Relaxed surfaces of HfSc2C2I (P63/mmc)

Miller indices refer to the conventional cell with roughly a = 3.4 Å, c = 19.2 Å. A slab's termination, or an adsorbate's site, needn't be the most stable one. Unless it was free, the lattice is the bulk crystal's, which may come from another functional.

A (0001) slab (8 C, 4 Hf, 4 I and 8 Sc atoms), relaxed in r2SCAN:
24
Lattice="3.4608 0 0 0 5.9943 0 0 0 34.049" pbc="T T F"
I 0 5.927 7.564
Sc 1.73 0.951 9.812
Sc 0 4.052 9.871
C 0 2.011 10.866
C 1.73 4.996 10.919
Hf 0 0.018 12.283
Hf 1.73 2.99 12.255
C 1.73 1.007 13.615
C 0 4.002 13.618
Sc 0 2.01 14.691
Sc 1.73 4.997 14.69
I 0 0.007 17.022
I 1.73 3.004 17.027
Sc 0 2 19.359
Sc 1.73 5.008 19.358
C 1.73 1.004 20.431
C 0 4.004 20.434
Hf 1.73 3.015 21.766
Hf 0 5.987 21.794
C 0 1.999 23.13
C 1.73 5.009 23.183
Sc 1.73 1.055 24.178
Sc 0 3.948 24.237
I 1.73 2.93 26.485

A (0001) slab (4 C, 2 Hf, 2 I and 4 Sc atoms), relaxed in r2SCAN with the first 5 atoms held:
12
Lattice="3.4608 0 0 -1.7304 2.9972 0 0 0 31.7121" pbc="T T F"
Sc 1.73 0.999 12.351
I 0 0 14.688
Sc 1.73 0.999 17.025
C 0 1.998 18.093
Hf 0 0 19.45
Sc 0 1.998 7.505
C 1.73 0.999 8.541
Hf 0 0 9.936
C 0 1.998 11.277
C 1.73 0.999 20.741
Sc 0 1.998 21.937
I 0 0 24.052
